Relaxed structures: Zn0.125Mg0.875S0.0625Se0.9375/Hg0.25Mg0.75S0.625Se0.375 on InP(001)

Each layer is strained to the substrate's lattice, and an alloy is one quasirandom cell.

Bulk Zn0.125Mg0.875S0.0625Se0.9375, strained in its (001) plane (14 Mg, 1 S, 15 Se and 2 Zn atoms), relaxed in r2SCAN+rVV10:
32
Lattice="8.3226 0 0 0 8.3226 0 0 0 11.731" pbc="T T T"
Mg 4.168 4.156 0.699
Mg 8.309 4.158 0.707
Mg 0.053 0.004 0.771
Mg 4.11 0.006 0.776
S 2.08 0 2.185
Se 2.074 4.164 2.194
Se 6.243 4.172 2.213
Se 6.244 8.314 2.199
Mg 2.073 2.016 3.606
Mg 2.073 6.313 3.639
Mg 6.248 2.073 3.672
Mg 6.248 6.252 3.711
Se 4.144 2.076 5.108
Se 0.015 2.023 5.155
Se 4.147 6.246 5.15
Se 0.009 6.307 5.197
Mg 4.164 0.018 6.614
Zn 8.303 0.026 6.604
Mg 4.163 4.142 6.612
Mg 8.32 4.146 6.613
Se 2.014 0.004 8.009
Se 6.299 0.056 8.064
Se 6.243 4.091 8.123
Se 2.082 4.161 8.073
Mg 2.078 2.067 9.515
Zn 6.267 2.051 9.534
Mg 6.253 6.249 9.528
Mg 2.074 6.258 9.513
Se 4.22 2.053 10.946
Se 8.281 2.063 10.967
Se 0.01 6.26 11.007
Se 4.154 6.269 10.991

Bulk Hg0.25Mg0.75S0.625Se0.375, strained in its (001) plane (4 Hg, 12 Mg, 10 S and 6 Se atoms), relaxed in r2SCAN+rVV10:
32
Lattice="8.3226 0 0 0 8.3226 0 0 0 11.4122" pbc="T T T"
Mg 0.054 4.087 0.61
Mg 4.108 4.1 0.629
Mg 0.113 0.064 0.679
Hg 4.065 0.057 0.688
Se 6.249 4.146 2.025
Se 6.303 0.025 2.116
S 2.003 0.023 2.24
Se 2.074 4.141 2.178
Mg 2.081 2.028 3.644
Mg 2.079 6.298 3.598
Hg 6.279 2.122 3.74
Hg 6.278 6.215 3.694
S 4.079 6.186 5.039
S 0.115 2.067 5.12
S 4.08 2.139 5.055
S 0.115 6.257 5.107
Mg 0.001 0.002 6.445
Mg 0.075 4.16 6.402
Mg 4.101 4.161 6.443
Hg 4.141 8.322 6.48
S 2.071 4.133 7.828
Se 6.26 4.134 7.815
S 1.982 0.018 7.891
S 6.312 0.028 7.865
Mg 2.025 6.226 9.11
Mg 2.06 2.083 9.213
Mg 6.245 6.298 9.189
Mg 6.249 2.024 9.305
S 0.03 2.055 10.639
S 4.124 2.138 10.564
Se 4.111 6.199 10.576
Se 0.009 6.258 10.666

A superlattice of the two layers (7 Hg, 39 Mg, 17 S, 31 Se and 2 Zn atoms), relaxed in r2SCAN:
96
Lattice="8.3226 0 0 0 8.3226 0 0 0 34.7289" pbc="T T T"
Mg 0.038 4.175 0.725
Mg 4.123 4.175 0.727
Mg 0.084 8.307 0.776
Mg 4.08 8.307 0.781
Se 6.245 8.312 2.146
Se 6.249 4.172 2.165
S 2.081 8.308 2.219
Se 2.073 4.178 2.262
Mg 2.072 2.004 3.618
Mg 6.254 2.068 3.629
Mg 2.071 6.322 3.664
Mg 6.254 6.256 3.657
Se 0.002 2.021 5.139
Se 4.163 2.075 5.087
Se 4.173 6.25 5.132
Se 8.312 6.306 5.183
Mg 4.179 0.021 6.587
Zn 8.302 0.024 6.587
Mg 4.176 4.142 6.582
Mg 8.315 4.144 6.589
Se 2.025 0.004 7.983
Se 6.3 0.059 8.046
Se 2.085 4.162 8.04
Se 6.245 4.101 8.104
Mg 2.073 2.069 9.484
Zn 6.265 2.056 9.506
Mg 2.07 6.258 9.484
Mg 6.259 6.261 9.504
Se 4.217 2.052 10.913
Se 8.28 2.062 10.938
Se 0.01 6.263 10.986
Se 4.158 6.268 10.963
Mg 4.188 4.149 12.393
Mg 8.3 4.152 12.405
Mg 0.042 0.011 12.476
Mg 4.123 0.011 12.471
S 2.083 0.011 13.862
Se 6.243 0.002 13.92
Se 2.081 4.147 13.85
Se 6.245 4.161 13.922
Mg 2.065 2.019 15.281
Mg 2.067 6.3 15.263
Mg 6.262 2.074 15.406
Mg 6.26 6.25 15.408
Se 4.118 2.145 16.796
Se 4.112 6.186 16.788
Se 0.053 6.267 16.844
Se 0.048 2.052 16.857
Mg 0.068 4.163 18.306
Hg 4.063 0.005 18.384
Mg 4.097 4.168 18.355
Mg 0.106 8.316 18.385
Se 6.258 4.169 19.712
Se 6.302 8.319 19.815
Se 2.066 4.169 19.891
S 1.997 8.316 19.942
Mg 2.072 2.024 21.313
Mg 2.07 6.299 21.336
Hg 6.277 2.12 21.408
Hg 6.278 6.21 21.42
S 4.072 2.135 22.725
S 0.115 2.069 22.797
S 4.074 6.187 22.756
S 0.113 6.259 22.832
Mg 0.001 0.018 24.141
Mg 0.081 4.149 24.093
Mg 4.091 4.147 24.122
Hg 4.138 0.011 24.186
S 2.072 4.135 25.517
Se 6.258 4.133 25.492
S 1.977 0.03 25.598
S 6.318 0.034 25.564
Mg 2.043 6.226 26.803
Mg 2.055 2.101 26.915
Mg 6.267 6.293 26.873
Mg 6.26 2.036 26.992
S 4.131 2.138 28.241
S 0.027 2.073 28.333
Se 4.131 6.179 28.257
Se 0.022 6.253 28.358
Mg 0.03 4.089 29.731
Mg 4.12 4.081 29.727
Hg 4.058 0.048 29.764
Mg 0.11 0.073 29.761
Se 6.3 0.03 31.186
Se 6.232 4.134 31.157
S 1.997 0.024 31.322
Se 2.079 4.135 31.256
Mg 2.083 2.034 32.72
Mg 2.081 6.287 32.665
Hg 6.248 6.24 32.787
Hg 6.249 2.088 32.856
S 4.05 6.26 34.144
S 0.122 2.068 34.2
S 4.048 2.062 34.194
S 0.118 6.254 34.15
